Relaxed crystal structures

Eu2O2(SO4) (I-42m), relaxed in r2SCAN:
{"group": "I-42m", "cell": {"a": 4.074, "c": 14.577}, "sites": [["Eu", "4e", 0, 0, 0.3264], ["S", "2a", 0, 0, 0], ["O", "4d", 0, 0.5, 0.25], ["O", "8i", 0.2059, 0.2059, 0.0598]]}

EuO(OH) (Pmn21), relaxed in r2SCAN:
{"group": "Pmn2_1", "cell": {"a": 3.702, "b": 5.506, "c": 4.57}, "sites": [["Eu", "2a", 0, 0.3061, 0], ["O", "2a", 0, 0.4409, 0.4882], ["O", "2a", 0, -0.0505, 0.6632], ["H", "2a", 0, 0.0813, 0.5221]]}

EuO(OH) (R-3m), relaxed in PBE:
{"group": "R-3m", "cell": {"a": 3.655, "c": 13.708}, "sites": [["Eu", "3b", 0, 0, 0.5], ["H", "3a", 0, 0, 0], ["O", "6c", 0, 0, 0.089]]}

EuO(OH) (R-3m), relaxed in r2SCAN:
{"group": "R-3m", "cell": {"a": 3.788, "c": 23.914}, "sites": [["Eu", "6c", 0, 0, 0.3958], ["O", "6c", 0, 0, 0.2983], ["O", "6c", 0, 0, 0.1156], ["H", "6c", 0, 0, 0.1559]]}

EuO(OH) (R-3m), relaxed in PBE:
{"group": "R-3m", "cell": {"a": 3.811, "c": 26.645}, "sites": [["Eu", "6c", 0, 0, 0.2765], ["O", "6c", 0, 0, 0.3648], ["O", "6c", 0, 0, 0.1051], ["H", "6c", 0, 0, 0.1415]]}

Eu2O2(CO3) (Cmcm), relaxed in r2SCAN:
{"group": "Cmcm", "cell": {"a": 3.885, "b": 6.926, "c": 15.328}, "sites": [["Eu", "8f", 0, 0.3327, 0.094], ["O", "8f", 0, 0.3353, -0.0563], ["O", "8f", 0, -0.0093, 0.1758], ["C", "4c", 0, 0.0774, 0.25], ["O", "4c", 0, 0.2616, 0.25]]}

KEuO2 (I-42d), relaxed in PBE:
{"group": "I-42d", "cell": {"a": 6.186, "c": 9.053}, "sites": [["Eu", "4a", 0, 0, 0], ["K", "4b", 0, 0, 0.5], ["O", "8d", 0.1763, 0.25, 0.125]]}

EuOCl (R-3m), relaxed in r2SCAN:
{"group": "R-3m", "cell": {"a": 3.899, "c": 28.679}, "sites": [["Eu", "6c", 0, 0, 0.3843], ["O", "6c", 0, 0, 0.3036], ["Cl", "6c", 0, 0, 0.1109]]}
